Relaxed structures from a DFT study of C on In's site at the inversion domain boundary of the type IDB* on (10-10) in InN (P63mc)

They can include metastable forms and reference structures, such as a clean host or a free molecule. Learned potentials proposed many of the starting structures, and made any amorphous part.

A guest at one site (CIn143N144, charge +1), relaxed in r2SCAN:
288
Lattice="10.6427 0 0 0 11.4441 0 0 0 36.9844" pbc="T T T"
N 0.011 3.529 0.994
N 3.537 3.529 0.994
N 7.095 3.578 0.975
In 0 5.719 0.964
In 3.548 5.719 0.964
In 7.095 5.75 0.967
N 0.011 9.312 1
N 3.537 9.312 1
N 7.095 9.267 0.996
In 7.095 11.431 0.983
In 0.04 0.014 1.137
In 3.508 0.014 1.137
N 1.774 6.396 1.942
N 5.33 0.718 2.001
N 8.86 0.718 2.001
In 5.333 2.879 1.984
In 8.858 2.879 1.984
N 5.316 6.415 2
N 8.874 6.415 2
In 1.774 8.578 2.017
In 5.309 8.586 2.007
In 8.882 8.586 2.007
In 1.774 2.958 2.062
N 1.774 0.69 2.615
In 5.239 0.014 4.001
In 8.952 0.014 4.001
C 1.774 0.612 4.033
N 5.311 3.518 4.046
N 8.88 3.518 4.046
N 1.774 3.737 4.034
In 5.327 5.715 4.046
In 8.864 5.715 4.046
In 1.774 5.919 4.04
N 1.774 9.012 4.043
N 5.311 9.317 4.055
N 8.88 9.317 4.055
N 0.547 0.695 4.738
N 3.001 0.695 4.738
N 7.095 0.677 5.004
In 0.067 2.949 5.01
In 3.481 2.949 5.01
N 7.095 6.434 5.043
In 0.016 8.581 5.046
In 3.532 8.581 5.046
In 7.095 2.846 5.053
N 3.594 6.4 5.081
N 10.597 6.4 5.081
In 7.095 8.608 5.052
In 0.105 0.018 6.993
In 3.443 0.018 6.993
In 7.095 0.001 7.071
N 0.013 3.546 7.068
N 3.535 3.546 7.068
N 7.095 3.587 7.077
In 3.552 5.728 7.116
In 10.639 5.728 7.116
In 7.095 5.757 7.108
N 0.007 9.321 7.082
N 3.541 9.321 7.083
N 7.095 9.288 7.1
N 5.26 0.695 7.952
N 8.93 0.695 7.952
N 1.774 0.714 8.082
In 1.774 2.909 8.109
In 5.319 2.901 8.059
In 8.871 2.901 8.059
N 1.774 6.401 8.098
N 5.319 6.417 8.098
N 8.872 6.417 8.098
In 1.774 8.612 8.09
In 5.31 8.631 8.093
In 8.881 8.631 8.093
In 5.298 0.644 10.177
In 8.893 0.644 10.177
N 5.318 2.846 10.209
N 8.872 2.846 10.209
N 1.774 8.588 10.245
N 5.319 8.598 10.246
N 8.872 8.598 10.246
In 1.774 0.659 10.253
N 1.774 2.866 10.251
In 1.774 6.383 10.266
In 5.325 6.393 10.261
In 8.866 6.393 10.261
In 3.558 3.537 11.237
In 7.095 3.524 11.214
In 10.633 3.537 11.237
N 7.095 5.692 11.246
In 0.002 9.261 11.247
In 3.546 9.261 11.247
In 7.095 9.272 11.235
N 3.553 11.427 11.227
N 7.095 11.441 11.168
N 10.638 11.427 11.227
N 3.552 5.702 11.251
N 10.638 5.702 11.251
In 3.553 0.684 13.293
In 7.095 0.683 13.258
In 10.638 0.684 13.293
N 7.095 2.849 13.269
N 3.551 2.851 13.286
N 10.64 2.851 13.286
In -0.001 6.403 13.311
In 3.549 6.403 13.311
In 7.095 6.403 13.302
N 0.001 8.573 13.296
N 3.547 8.573 13.296
N 7.095 8.576 13.283
In 1.774 3.536 14.316
In 5.327 3.537 14.315
In 8.864 3.537 14.315
N 1.774 5.709 14.321
N 5.324 5.709 14.32
N 8.866 5.709 14.32
In 1.774 9.261 14.326
In 5.324 9.26 14.321
In 8.867 9.26 14.321
N 1.774 11.435 14.304
N 5.332 11.434 14.297
N 8.859 11.434 14.297
In 1.774 0.679 16.366
In 5.326 0.678 16.361
In 8.865 0.678 16.361
N 1.774 2.85 16.363
N 5.324 2.849 16.362
N 8.867 2.849 16.362
In 1.774 6.4 16.378
In 5.323 6.401 16.377
In 8.868 6.401 16.377
N 1.774 8.573 16.371
N 5.323 8.573 16.367
N 8.868 8.573 16.367
In -0.001 3.538 17.396
In 3.549 3.538 17.396
In 7.095 3.538 17.398
N -0.001 5.71 17.398
N 3.549 5.71 17.398
N 7.095 5.711 17.399
In -0.001 9.262 17.4
In 3.549 9.262 17.4
In 7.095 9.262 17.401
N 3.551 11.435 17.388
N 7.095 11.434 17.392
N 10.64 11.435 17.388
In -0.001 0.679 19.446
In 3.549 0.679 19.446
In 7.095 0.679 19.448
N 0 2.851 19.445
N 3.548 2.851 19.445
N 7.095 2.851 19.446
N 0 8.574 19.449
N 3.548 8.574 19.449
N 7.095 8.574 19.449
In 0 6.402 19.452
In 3.548 6.402 19.452
In 7.095 6.402 19.453
In 1.774 3.541 20.474
In 5.321 3.542 20.476
In 8.869 3.542 20.476
N 1.774 5.714 20.478
N 5.321 5.714 20.478
N 8.869 5.714 20.478
In 1.774 9.265 20.477
In 5.322 9.265 20.478
In 8.869 9.265 20.478
N 1.774 11.437 20.475
N 5.321 11.437 20.476
N 8.869 11.437 20.476
In 1.774 0.682 22.531
In 5.322 0.682 22.531
In 8.869 0.682 22.531
N 1.774 2.855 22.527
N 5.322 2.855 22.528
N 8.869 2.855 22.528
In 1.774 6.405 22.531
In 5.322 6.405 22.531
In 8.869 6.405 22.531
N 1.774 8.578 22.53
N 5.322 8.578 22.53
N 8.869 8.578 22.53
In 0 3.55 23.548
In 3.548 3.55 23.548
In 7.095 3.551 23.548
N 0 5.72 23.558
N 3.548 5.72 23.558
N 7.095 5.72 23.559
In 0 9.273 23.551
In 3.548 9.273 23.551
In 7.095 9.273 23.551
N 0 11.442 23.561
N 3.548 11.442 23.561
N 7.095 11.442 23.562
In -0.001 0.686 25.62
In 3.549 0.686 25.62
In 7.095 0.686 25.62
N 0 2.852 25.603
N 3.548 2.852 25.603
N 7.095 2.852 25.603
In 0 6.41 25.615
In 3.548 6.41 25.615
In 7.095 6.41 25.615
N -0.001 8.577 25.607
N 3.549 8.577 25.607
N 7.095 8.577 25.608
N 1.774 0.017 26.621
N 5.322 0.019 26.627
N 8.868 0.019 26.627
In 1.774 3.528 26.603
In 5.322 3.528 26.605
In 8.869 3.528 26.605
N 1.774 5.736 26.611
N 5.322 5.735 26.613
N 8.869 5.735 26.613
In 1.774 9.253 26.608
In 5.322 9.254 26.611
In 8.869 9.254 26.611
In 1.774 0.035 28.782
In 5.324 0.035 28.79
In 8.866 0.035 28.79
N 1.774 3.549 28.771
N 5.323 3.548 28.774
N 8.867 3.548 28.774
In 1.774 5.758 28.769
In 5.322 5.758 28.771
In 8.868 5.758 28.771
N 1.774 9.272 28.776
N 5.323 9.273 28.779
N 8.868 9.273 28.779
N 0.001 0.708 29.8
N 3.547 0.708 29.8
N 7.095 0.706 29.817
In 0 2.875 29.761
In 3.548 2.875 29.761
In 7.095 2.873 29.768
N 0 6.432 29.778
N 3.548 6.432 29.778
N 7.095 6.433 29.781
In 0 8.598 29.765
In 3.548 8.598 29.765
In 7.095 8.601 29.772
In 0.003 0.007 31.848
In 3.545 0.007 31.848
N 0.001 3.559 31.827
N 3.547 3.559 31.827
N 7.095 3.557 31.836
In 0 5.729 31.822
In 3.548 5.729 31.822
In 7.095 5.729 31.825
N 0.001 9.284 31.831
N 3.547 9.284 31.831
N 7.095 9.287 31.839
In 7.095 0.01 31.871
In 1.774 2.874 32.845
In 5.317 2.87 32.848
In 8.873 2.87 32.848
N 1.774 6.422 32.848
N 5.321 6.425 32.847
N 8.869 6.425 32.847
In 1.774 8.593 32.846
N 1.774 0.7 32.894
N 5.308 0.697 32.903
N 8.883 0.697 32.903
In 5.319 8.599 32.851
In 8.872 8.599 32.851
In 1.774 -0.001 34.938
N 1.774 3.563 34.904
N 5.311 3.554 34.91
N 8.88 3.554 34.91
In 1.774 5.738 34.892
In 5.318 5.73 34.886
In 8.872 5.73 34.886
N 1.774 9.278 34.905
N 5.316 9.289 34.913
N 8.875 9.289 34.913
In 5.295 0.012 34.954
In 8.896 0.012 34.954
N 7.095 0.702 35.944
In 0.011 2.858 35.922
In 3.537 2.858 35.922
In 7.095 2.873 35.91
N 3.553 6.428 35.916
N 7.095 6.422 35.908
N 10.638 6.428 35.916
In 0.004 8.602 35.932
In 3.544 8.602 35.932
In 7.095 8.592 35.915
N 0.042 0.687 36.053
N 3.505 0.687 36.053

A guest at one site (CIn143N144, charge +1), relaxed in r2SCAN:
288
Lattice="10.6427 0 0 0 11.4441 0 0 0 36.9844" pbc="T T T"
N 10.572 9.256 0.946
N 0.024 3.503 1.021
N 3.462 3.496 1.041
N 7.064 3.545 0.974
In 3.488 5.702 1.005
In 7.059 5.71 0.967
In 10.64 5.699 0.993
N 3.506 9.266 0.996
N 7.05 9.264 0.964
In 7.018 11.434 0.963
In 10.536 11.4 0.98
In 3.478 11.404 1.142
N 5.278 0.714 2.019
N 8.799 0.704 1.961
In 5.296 2.884 2.022
In 8.837 2.872 1.988
N 5.282 6.403 1.986
N 8.846 6.375 1.99
N 1.738 6.495 2.024
In 8.813 8.538 1.969
In 5.29 8.566 1.99
In 1.708 8.663 1.977
In 1.735 2.768 2.124
N 1.57 0.448 2.485
C 1.202 11.245 3.696
N 1.507 9.885 3.871
N 8.949 3.534 4.046
N 5.361 3.621 4.048
In 8.895 5.728 4.05
N 5.322 9.324 4.012
N 8.828 9.275 4.002
In 8.868 11.421 3.964
In 5.359 0.065 4.083
N 1.856 3.609 4.075
In 1.793 5.764 4.054
In 5.305 5.782 4.055
N 0.365 0.456 4.623
N 7.215 0.733 5.05
In 0.113 2.783 4.969
N 0.025 6.522 5.024
N 3.522 6.603 5.033
In 10.619 8.688 5.022
N 3.692 0.735 5.119
In 3.617 2.824 5.085
In 7.133 2.901 5.054
N 7.111 6.427 5.051
In 7.078 8.589 5.058
In 3.548 8.792 5.053
N 0.056 3.545 6.998
In 0.152 11.44 7.012
In 7.162 0.046 7.107
In 3.627 0.082 7.104
N 3.602 3.649 7.099
N 7.138 3.592 7.097
In 0.03 5.745 7.067
In 3.573 5.806 7.093
In 7.119 5.753 7.12
N 0.035 9.305 7.07
N 3.548 9.347 7.105
N 7.122 9.322 7.085
N 9.009 0.703 7.987
N 1.828 0.745 8.062
N 5.413 0.711 8.131
In 5.36 2.921 8.105
In 8.932 2.911 8.053
In 1.828 2.952 8.083
N 1.782 6.418 8.089
N 8.913 6.422 8.076
N 5.349 6.461 8.085
In 1.796 8.621 8.103
In 8.897 8.634 8.084
In 5.347 8.662 8.1
In 1.811 0.699 10.24
In 8.934 0.675 10.201
N 1.805 2.904 10.237
N 8.906 2.879 10.209
N 1.803 8.606 10.249
N 5.349 8.625 10.25
N 8.903 8.616 10.234
In 5.373 0.693 10.281
N 5.352 2.901 10.26
In 1.798 6.398 10.263
In 5.349 6.416 10.257
In 8.904 6.408 10.25
N 0.043 0.009 11.236
N 3.579 0.016 11.245
N 7.168 0.013 11.234
In 0.025 3.557 11.24
In 3.579 3.571 11.25
In 7.139 3.563 11.233
N 7.128 5.732 11.241
In 0.031 9.288 11.247
In 3.573 9.294 11.249
In 7.132 9.292 11.242
N 0.024 5.723 11.254
N 3.577 5.736 11.253
In 0.027 0.704 13.302
In 3.573 0.708 13.308
In 7.137 0.708 13.299
N 0.023 2.873 13.29
N 3.57 2.876 13.298
N 7.127 2.877 13.286
In 0.023 6.427 13.312
In 3.572 6.431 13.313
In 7.121 6.427 13.305
N 0.024 8.596 13.295
N 3.571 8.6 13.297
N 7.121 8.596 13.29
N 1.799 0.01 14.32
N 5.356 0.013 14.309
N 8.901 0.008 14.323
In 1.796 3.56 14.326
In 5.35 3.559 14.32
In 8.895 3.56 14.327
N 1.797 5.732 14.324
N 5.347 5.732 14.32
N 8.892 5.732 14.323
In 1.796 9.282 14.329
In 5.348 9.284 14.324
In 8.893 9.281 14.328
In 1.791 0.696 16.378
In 5.342 0.696 16.372
In 8.889 0.696 16.379
N 1.789 2.868 16.373
N 5.339 2.868 16.368
N 8.886 2.867 16.373
In 1.79 6.418 16.381
In 5.339 6.418 16.377
In 8.885 6.418 16.381
N 1.789 8.589 16.374
N 5.338 8.59 16.37
N 8.885 8.589 16.374
N 0.018 0.004 17.402
N 3.567 0.005 17.396
N 7.113 0.005 17.399
In 0.016 3.555 17.405
In 3.565 3.554 17.401
In 7.111 3.554 17.403
N 0.016 5.726 17.402
N 3.565 5.726 17.4
N 7.111 5.726 17.402
In 0.015 9.277 17.406
In 3.564 9.277 17.403
In 7.111 9.277 17.404
N 3.555 2.862 19.449
In 0.009 0.691 19.456
In 3.557 0.691 19.453
In 7.103 0.691 19.454
N 0.007 2.862 19.453
N 7.102 2.862 19.451
In 0.008 6.413 19.456
In 3.556 6.413 19.455
In 7.103 6.413 19.455
N 0.007 8.584 19.453
N 3.555 8.585 19.451
N 7.102 8.585 19.451
N 1.783 0.001 20.481
N 5.33 0.001 20.48
N 8.877 0.001 20.481
In 1.782 3.551 20.479
In 5.328 3.551 20.479
In 8.875 3.551 20.48
N 1.782 5.723 20.481
N 5.329 5.723 20.481
N 8.876 5.723 20.481
In 1.781 9.273 20.48
In 5.328 9.273 20.479
In 8.875 9.273 20.48
In 1.773 0.687 22.534
In 5.321 0.687 22.534
In 8.868 0.687 22.534
N 1.772 2.859 22.531
N 5.32 2.859 22.53
N 8.867 2.859 22.531
In 1.773 6.409 22.534
In 5.321 6.409 22.533
In 8.868 6.409 22.534
N 1.772 8.582 22.531
N 5.32 8.581 22.531
N 8.867 8.581 22.531
In 3.546 3.553 23.55
In 3.546 9.275 23.549
N 3.547 -0.001 23.561
N 7.094 -0.001 23.562
N 10.641 0 23.562
In 7.093 3.553 23.55
In 10.64 3.553 23.55
N 3.547 5.721 23.56
N 7.094 5.722 23.561
N 10.641 5.722 23.561
In 7.093 9.275 23.55
In 10.64 9.275 23.55
In 3.539 0.684 25.618
In 7.086 0.684 25.619
In 10.632 0.684 25.62
N 3.538 2.85 25.604
N 7.085 2.85 25.605
N 10.631 2.85 25.605
In 3.539 6.406 25.616
In 7.086 6.407 25.617
In 10.632 6.406 25.617
N 3.538 8.573 25.604
N 7.085 8.573 25.605
N 10.631 8.573 25.606
N 1.764 0.012 26.617
N 5.312 0.013 26.621
N 8.858 0.014 26.625
In 1.763 3.524 26.603
In 5.312 3.524 26.605
In 8.857 3.524 26.607
N 1.764 5.732 26.613
N 5.312 5.731 26.615
N 8.859 5.731 26.617
In 1.763 9.248 26.602
In 5.311 9.249 26.604
In 8.857 9.25 26.607
In 1.752 0.025 28.775
In 5.3 0.026 28.78
In 8.843 0.026 28.785
N 1.752 3.539 28.772
N 5.301 3.539 28.775
N 8.844 3.539 28.777
In 1.753 5.747 28.77
In 5.301 5.748 28.773
In 8.846 5.748 28.775
N 1.751 9.262 28.77
N 5.299 9.263 28.772
N 8.844 9.263 28.776
N 3.525 0.697 29.791
N 7.069 0.696 29.805
N 10.622 0.697 29.792
In 3.525 2.863 29.76
In 7.071 2.863 29.769
In 10.621 2.863 29.76
N 3.526 6.419 29.782
N 7.073 6.42 29.789
N 10.622 6.419 29.782
In 3.525 8.585 29.756
In 7.07 8.587 29.763
In 10.621 8.585 29.756
N 3.518 3.542 31.828
N 7.061 3.54 31.842
N 10.617 3.541 31.829
In 3.52 5.71 31.823
In 7.063 5.71 31.831
In 10.616 5.71 31.823
N 3.516 9.266 31.823
N 7.058 9.269 31.831
N 10.614 9.266 31.824
In 3.515 11.433 31.833
In 10.616 11.433 31.834
In 7.054 11.437 31.853
In 1.747 2.85 32.845
In 8.844 2.854 32.846
In 1.745 8.573 32.835
In 5.284 8.577 32.844
In 8.837 8.575 32.83
N 1.746 0.676 32.879
N 5.272 0.678 32.894
N 8.844 0.682 32.866
In 5.283 2.852 32.856
N 1.747 6.402 32.852
N 5.288 6.403 32.86
N 8.842 6.402 32.852
N 1.749 3.531 34.905
N 5.267 3.528 34.923
N 8.845 3.53 34.912
In 1.747 5.7 34.888
In 5.279 5.702 34.9
In 8.837 5.702 34.891
N 1.738 9.251 34.899
N 5.267 9.265 34.906
N 8.832 9.263 34.889
In 1.744 11.42 34.919
In 5.243 11.434 34.943
In 8.833 11.432 34.902
N 7.048 0.676 35.914
In 7.059 2.845 35.91
In 10.624 2.856 35.93
N 3.508 6.387 35.944
N 7.061 6.4 35.911
N 10.615 6.376 35.929
In 10.601 8.545 35.885
In 3.505 8.56 35.923
In 7.053 8.569 35.895
N 10.623 0.682 35.96
In 3.499 2.835 35.957
N 3.46 0.659 36.06

A guest at one site (CIn143N144, charge +1), relaxed in r2SCAN:
288
Lattice="10.6427 0 0 0 11.4441 0 0 0 36.9844" pbc="T T T"
In 0.005 0.085 0.934
In 3.542 0.085 0.934
N 0.54 3.301 1.044
N 3.007 3.3 1.044
N 7.095 3.5 1.017
In 0.124 5.608 1.025
In 3.424 5.608 1.025
In 7.095 5.682 0.991
N 7.095 9.225 0.985
N 0.024 9.353 0.976
N 3.523 9.353 0.976
In 7.095 11.403 0.969
C 1.774 2.645 1.316
N 1.774 1.291 1.656
N 5.257 6.338 1.95
N 8.933 6.338 1.95
N 5.316 0.687 1.974
N 8.874 0.687 1.973
In 5.244 2.822 2.044
In 8.946 2.822 2.044
In 1.774 8.615 2.011
In 5.286 8.555 1.977
In 8.904 8.555 1.977
N 1.774 6.464 2.06
In 5.326 0.007 4.041
In 8.864 0.007 4.041
N 5.304 3.594 4.024
N 8.886 3.594 4.024
N 5.322 9.286 4.007
N 8.868 9.286 4.007
N 1.774 9.457 3.995
In 1.774 0.196 4.064
N 1.774 3.607 4.142
In 1.774 5.7 4.105
In 5.299 5.767 4.052
In 8.891 5.767 4.052
N 7.095 0.727 5.034
N 3.571 0.756 5.034
N 10.619 0.756 5.034
In 7.095 2.899 5.043
N 7.095 6.44 5.033
In 7.095 8.605 5.049
In 0.017 8.662 5.047
In 3.53 8.662 5.047
In 0.032 2.941 5.072
In 3.515 2.941 5.072
N 3.548 6.505 5.064
N 10.642 6.505 5.064
In 0 0.069 7.122
In 3.547 0.069 7.122
In 7.095 0.055 7.113
N 3.57 3.625 7.135
N 7.095 3.608 7.079
N 10.619 3.625 7.135
In 3.55 5.787 7.123
In 7.095 5.776 7.114
In 10.64 5.787 7.122
N 7.095 9.334 7.08
N 0.003 9.351 7.092
N 3.544 9.351 7.092
N 5.325 0.734 8.097
N 8.865 0.734 8.097
N 1.774 0.755 8.09
In 5.331 2.944 8.12
In 8.859 2.944 8.12
In 1.774 2.967 8.109
N 1.774 6.463 8.104
N 5.329 6.462 8.1
N 8.861 6.462 8.1
In 1.774 8.666 8.107
In 5.321 8.664 8.099
In 8.869 8.664 8.099
In 1.774 0.716 10.265
In 5.322 0.704 10.272
In 8.867 0.704 10.272
N 1.774 2.918 10.266
N 5.328 2.907 10.273
N 8.862 2.907 10.273
In 1.774 6.431 10.271
In 5.323 6.433 10.269
In 8.867 6.433 10.269
N 1.774 8.638 10.261
N 5.32 8.641 10.255
N 8.87 8.641 10.255
N 0.002 0.03 11.26
N 3.545 0.03 11.26
N 7.095 0.025 11.265
In 3.55 3.586 11.26
In 7.095 3.586 11.273
In 10.64 3.586 11.26
N 3.55 5.752 11.263
N 7.095 5.752 11.266
N 10.64 5.752 11.263
In 0 9.309 11.259
In 3.547 9.309 11.259
In 7.095 9.305 11.259
In 0 0.724 13.32
In 3.547 0.724 13.32
In 7.095 0.722 13.324
N -0.001 2.891 13.311
N 3.548 2.891 13.311
N 7.095 2.889 13.32
In -0.001 6.445 13.322
In 3.548 6.445 13.322
In 7.095 6.445 13.325
N -0.001 8.613 13.308
N 3.548 8.613 13.308
N 7.095 8.612 13.309
N 1.774 0.024 14.333
N 5.32 0.023 14.334
N 8.87 0.023 14.334
In 1.774 3.574 14.338
In 5.32 3.574 14.343
In 8.87 3.574 14.343
N 1.774 5.746 14.334
N 5.321 5.746 14.336
N 8.869 5.746 14.336
In 1.774 9.296 14.337
In 5.321 9.296 14.338
In 8.869 9.296 14.338
In 1.774 0.707 16.388
In 5.321 0.707 16.389
In 8.869 0.707 16.389
N 1.774 2.878 16.385
N 5.32 2.877 16.389
N 8.869 2.877 16.389
In 1.774 6.429 16.389
In 5.321 6.429 16.391
In 8.869 6.429 16.391
N 1.774 8.6 16.384
N 5.321 8.6 16.385
N 8.869 8.6 16.385
N 0 0.013 17.41
N 3.547 0.013 17.41
N 7.095 0.013 17.41
In 0.001 3.564 17.414
In 3.546 3.564 17.414
In 7.095 3.564 17.414
N 0 5.735 17.412
N 3.547 5.735 17.412
N 7.095 5.735 17.412
In 0 9.286 17.412
In 3.547 9.286 17.412
In 7.095 9.286 17.412
In 0 0.696 19.461
In 3.547 0.696 19.461
In 7.095 0.696 19.461
N 0.001 2.867 19.462
N 3.547 2.867 19.462
N 7.095 2.867 19.462
In 0 6.418 19.463
In 3.547 6.418 19.463
In 7.095 6.418 19.463
N 0 8.589 19.46
N 3.547 8.589 19.46
N 7.095 8.589 19.46
N 1.774 0.004 20.487
N 5.321 0.004 20.486
N 8.869 0.004 20.486
In 1.774 3.555 20.487
In 5.321 3.555 20.485
In 8.869 3.555 20.485
N 1.774 5.726 20.489
N 5.321 5.726 20.488
N 8.869 5.726 20.488
In 1.774 9.277 20.484
In 5.321 9.277 20.483
In 8.869 9.277 20.483
In 1.774 0.687 22.536
In 5.321 0.687 22.535
In 8.869 0.687 22.535
N 1.774 2.859 22.539
N 5.321 2.859 22.537
N 8.869 2.859 22.537
In 1.774 6.409 22.539
In 5.321 6.409 22.537
In 8.869 6.409 22.537
N 1.774 8.581 22.536
N 5.321 8.581 22.535
N 8.869 8.581 22.535
In 7.095 3.552 23.55
In 0 9.274 23.55
In 3.548 9.274 23.55
In 7.095 9.274 23.548
In -0.001 3.552 23.553
In 3.548 3.552 23.553
N -0.001 5.719 23.566
N 3.548 5.72 23.566
N 7.095 5.719 23.563
N 0 11.442 23.562
N 3.548 11.442 23.562
N 7.095 11.441 23.56
In -0.001 0.68 25.615
In 3.548 0.68 25.615
In 7.095 0.68 25.612
N 3.549 2.846 25.61
N 7.095 2.845 25.605
N 10.641 2.846 25.61
In -0.001 6.401 25.619
In 3.548 6.401 25.619
In 7.095 6.401 25.616
N -0.001 8.566 25.605
N 3.548 8.566 25.605
N 7.095 8.566 25.603
N 1.774 0.004 26.611
N 5.322 0.003 26.611
N 8.868 0.003 26.611
In 1.774 3.519 26.603
In 5.325 3.52 26.604
In 8.865 3.52 26.604
N 1.774 5.726 26.618
N 5.323 5.727 26.62
N 8.867 5.727 26.62
In 1.774 9.241 26.598
In 5.322 9.24 26.599
In 8.867 9.24 26.599
In 1.774 0.017 28.764
In 5.325 0.017 28.764
In 8.865 0.017 28.764
N 1.774 3.531 28.776
N 5.33 3.533 28.776
N 8.86 3.533 28.776
In 1.774 5.739 28.772
In 5.326 5.74 28.774
In 8.864 5.74 28.774
N 1.774 9.252 28.769
N 5.325 9.252 28.77
N 8.865 9.252 28.77
In 3.554 2.851 29.746
In 10.636 2.851 29.746
In 3.549 8.574 29.748
In 10.641 8.574 29.748
N 3.55 0.687 29.771
N 7.095 0.689 29.781
N 10.64 0.687 29.771
In 7.095 2.854 29.774
N 3.549 6.408 29.783
N 7.095 6.406 29.801
N 10.641 6.408 29.783
In 7.095 8.573 29.76
N 3.562 3.526 31.819
N 10.628 3.526 31.819
In 3.552 5.693 31.819
In 7.095 5.697 31.843
In 10.638 5.693 31.819
N 3.552 9.247 31.819
N 7.095 9.245 31.833
N 10.638 9.247 31.819
In 3.555 11.414 31.806
In 7.095 11.415 31.815
In 10.635 11.414 31.806
N 7.095 3.527 31.859
N 1.774 0.655 32.822
N 5.323 0.665 32.843
N 8.867 0.665 32.843
In 1.774 2.825 32.784
N 1.774 6.386 32.837
In 5.318 8.548 32.839
In 8.872 8.548 32.839
In 1.774 8.553 32.819
In 5.317 2.835 32.86
In 8.873 2.835 32.86
N 5.314 6.375 32.873
N 8.875 6.375 32.873
N 1.774 3.537 34.827
In 1.774 11.37 34.846
In 1.774 5.705 34.873
In 5.311 5.697 34.921
In 8.879 5.697 34.921
N 1.774 9.205 34.89
N 5.311 9.218 34.905
N 8.879 9.218 34.905
In 5.33 11.387 34.87
In 8.859 11.387 34.87
N 5.304 3.518 34.956
N 8.886 3.518 34.956
In 0.055 2.797 35.848
In 3.492 2.797 35.848
N 7.095 0.641 35.91
N 0.003 0.652 35.854
N 3.544 0.652 35.854
In 7.095 2.808 35.945
N 7.095 6.369 35.931
In 0.008 8.542 35.941
In 3.539 8.542 35.941
In 7.095 8.538 35.915
N 0.02 6.344 35.974
N 3.527 6.344 35.974
